Relaxed point defects in TiCd14Te16 (P-421m)

Each is one defect in a periodic cell, named by the atoms that it adds and removes. Nearby atoms may have rearranged, and its site needn't be the most stable one. Unless it was free, the lattice is the bulk crystal's, which may come from another functional.

One interstitial Ag atom (AgCd56Te64Ti4, net moment 1 μB), relaxed in r2SCAN+rVV10 with the lattice free:
125
Lattice="-6.4917 -6.4917 0 -6.4952 6.4952 0 19.4803 -0.0051 -51.1678" pbc="T T T"
Cd 16.244 -3.184 -51.067
Cd 13.039 0.022 -51.067
Cd 19.413 -0.015 -51.067
Cd 16.208 3.191 -51.067
Te 11.332 -4.89 -49.382
Te 8.094 -1.633 -49.441
Te 14.628 -1.594 -49.382
Te 11.371 1.644 -49.441
Ti 12.98 -3.242 -48.173
Ti 12.978 3.251 -48.148
Te 11.344 -1.606 -46.934
Te 8.121 1.617 -46.934
Te 14.617 1.612 -46.917
Te 11.339 4.89 -46.917
Cd 9.736 -3.239 -45.262
Cd 6.488 0.009 -45.262
Cd 12.976 0.001 -45.262
Cd 9.728 3.249 -45.262
Te 11.341 -4.881 -43.622
Te 8.13 -1.597 -43.623
Te 14.618 -1.604 -43.622
Te 11.334 1.607 -43.623
Cd 6.486 -3.241 -42.026
Cd 3.239 0.007 -41.956
Cd 6.485 3.253 -42.016
Cd 9.732 0.005 -41.948
Te 8.098 -4.852 -40.353
Te 4.875 -1.629 -40.353
Te 11.368 -1.631 -40.346
Te 8.096 1.641 -40.346
Cd 9.731 -3.243 -38.712
Cd 6.484 0.004 -38.712
Cd 12.98 0.006 -38.712
Cd 9.733 3.253 -38.712
Te 8.111 -1.616 -37.075
Te 4.858 1.626 -37.076
Te 11.353 1.626 -37.075
Te 8.111 4.879 -37.076
Cd 6.486 -3.241 -35.441
Cd 3.239 0.007 -35.431
Cd 9.732 0.005 -35.434
Cd 6.485 3.253 -35.444
Te 4.864 -1.619 -33.8
Te 1.613 1.632 -33.8
Te 8.107 1.631 -33.802
Te 4.863 4.875 -33.802
Cd 3.239 -3.24 -32.163
Cd -0.008 0.007 -32.163
Cd 6.486 0.007 -32.163
Cd 3.239 3.254 -32.163
Te 4.863 -4.864 -30.527
Te 1.616 -1.616 -30.526
Te 8.11 -1.617 -30.527
Te 4.862 1.63 -30.526
Cd 6.486 -3.241 -28.89
Cd 3.239 0.007 -28.888
Cd 9.732 0.005 -28.887
Cd 6.485 3.253 -28.889
Te 4.863 -1.617 -27.253
Te 1.615 1.631 -27.253
Te 8.108 1.629 -27.251
Te 4.861 4.876 -27.251
Cd 3.24 -3.24 -25.614
Cd -0.008 0.008 -25.614
Cd 6.485 0.005 -25.614
Cd 3.237 3.253 -25.614
Te 1.617 -1.615 -23.978
Te -1.631 1.632 -23.977
Te 4.861 1.629 -23.978
Te 1.614 4.877 -23.977
Cd -0.007 -3.239 -22.343
Cd -3.255 0.009 -22.34
Cd 3.239 0.007 -22.338
Cd -0.009 3.255 -22.338
Te 1.616 -4.862 -20.705
Te -1.63 -1.616 -20.705
Te 4.863 -1.617 -20.701
Te 1.615 1.631 -20.701
Cd 3.238 -3.24 -19.065
Cd -0.009 0.006 -19.065
Cd 6.486 0.008 -19.065
Cd 3.239 3.254 -19.065
Te 1.615 -1.617 -17.428
Te -1.636 1.628 -17.43
Te 4.862 1.63 -17.428
Te 1.618 4.881 -17.43
Cd -0.007 -3.239 -15.788
Cd -3.255 0.009 -15.782
Cd 3.239 0.007 -15.791
Cd -0.009 3.255 -15.803
Te 1.612 1.634 -14.161
Te -1.629 4.875 -14.161
Te -1.629 -1.617 -14.148
Te -4.88 1.634 -14.148
Cd -3.259 -3.242 -12.516
Cd -6.505 0.005 -12.516
Cd -0.004 0.013 -12.516
Cd -3.251 3.259 -12.516
Te -1.649 -4.881 -10.882
Te -4.874 -1.611 -10.878
Te 1.635 -1.597 -10.882
Te -1.635 1.628 -10.878
Cd -0.007 -3.239 -9.296
Cd -0.009 3.254 -9.255
Cd -3.255 0.009 -9.227
Cd 3.239 0.007 -9.193
Te -4.894 -4.844 -7.583
Te -8.107 -1.631 -7.583
Te -1.614 -1.632 -7.631
Te -4.896 1.65 -7.631
Cd -3.159 -3.31 -5.969
Cd 0.064 -0.087 -5.969
Cd -6.573 0.104 -5.969
Cd -3.35 3.327 -5.969
Te -4.81 -1.547 -4.398
Te -1.699 1.564 -4.398
Te -8.071 1.687 -4.225
Te -4.933 4.825 -4.225
Ti -9.748 0.01 -2.997
Ag -6.5 -3.237 -2.913
Ti -3.255 0.009 -2.932
Te -1.647 -1.599 -1.647
Te -4.862 1.616 -1.647
Te -4.815 -4.922 -1.471
Te -8.186 -1.552 -1.471
